Relaxed structures: InAs0.125P0.875/In0.625Ga0.375As0.625P0.375 on InP(001)

Each layer is strained to the substrate's lattice, and an alloy is one quasirandom cell.

A superlattice of the two layers (As20Ga11In37P28), relaxed in r2SCAN:
96
Lattice="8.3226 0 0 0 8.3226 0 0 0 35.2196" pbc="T T T"
In 4.219 8.267 0.624
In 8.262 8.282 0.637
In 4.19 4.216 0.698
In 8.291 4.2 0.714
As 2.079 8.305 2.137
P 2.08 4.183 2.152
P 6.24 4.197 2.213
P 6.24 8.285 2.181
In 2.045 2.12 3.645
In 6.274 2.073 3.624
In 2.079 6.206 3.706
In 6.242 6.248 3.717
As 4.164 2.085 5.167
P 8.317 2.086 5.157
P 0.002 6.237 5.187
P 4.157 6.236 5.188
In 0.003 0.006 6.648
In 4.163 4.195 6.705
In 8.319 4.155 6.662
In 4.156 8.286 6.691
P 2.07 8.319 8.149
P 6.251 8.318 8.145
P 2.07 4.164 8.162
P 6.251 4.165 8.159
In 2.08 2.072 9.63
In 6.242 2.078 9.623
In 2.075 6.25 9.638
In 6.247 6.244 9.631
P 4.163 2.072 11.105
P 8.32 2.073 11.106
P 4.164 6.248 11.113
P 8.319 6.25 11.108
In 4.197 0.004 12.603
In 0.008 4.165 12.565
In 4.153 4.155 12.579
In 8.289 8.319 12.591
P 6.25 4.156 14.021
P 6.251 0.002 14.122
P 2.072 4.166 14.058
As 2.074 8.318 14.147
In 6.245 6.192 15.538
In 6.29 2.127 15.552
In 2.029 2.16 15.618
In 2.08 6.162 15.638
As 4.182 2.19 17.104
P 8.298 2.193 17.133
P 4.202 6.136 17.067
P 8.283 6.137 17.071
Ga 4.201 4.226 18.481
Ga 8.285 4.198 18.461
In 4.223 8.27 18.481
In 8.263 8.299 18.468
As 2.082 4.266 19.799
As 6.243 4.178 19.915
As 2.081 8.231 19.945
P 6.243 8.314 20.023
Ga 6.24 2.044 21.281
In 2.081 2.122 21.326
Ga 2.122 6.219 21.312
Ga 6.209 6.282 21.308
As 0.005 6.253 22.637
P 4.164 6.254 22.606
As 4.279 2.066 22.751
As 8.205 2.062 22.753
In 8.275 4.2 24.236
In 4.21 4.251 24.177
In 4.159 8.23 24.252
In 0.007 8.276 24.314
As 2.099 4.168 25.702
As 6.223 4.284 25.829
P 2.102 8.304 25.773
As 6.225 8.192 25.89
In 2.132 2.066 27.252
In 6.199 2.109 27.281
In 2.084 6.244 27.286
Ga 6.236 6.201 27.338
P 4.265 6.163 28.683
P 8.216 6.164 28.678
As 0.009 2.162 28.799
P 4.16 2.169 28.794
Ga 4.191 4.202 30.061
Ga 8.291 4.257 30.11
In 4.237 8.295 30.13
In 8.241 8.239 30.183
As 2.098 4.296 31.423
As 6.223 4.18 31.515
As 2.097 8.201 31.607
P 6.22 8.312 31.722
In 2.076 2.132 32.927
Ga 6.237 2.084 32.92
Ga 2.152 6.203 32.994
Ga 6.178 6.242 32.958
P 4.178 6.212 34.312
As 8.312 6.209 34.265
As 4.262 2.109 34.371
As 8.213 2.108 34.37
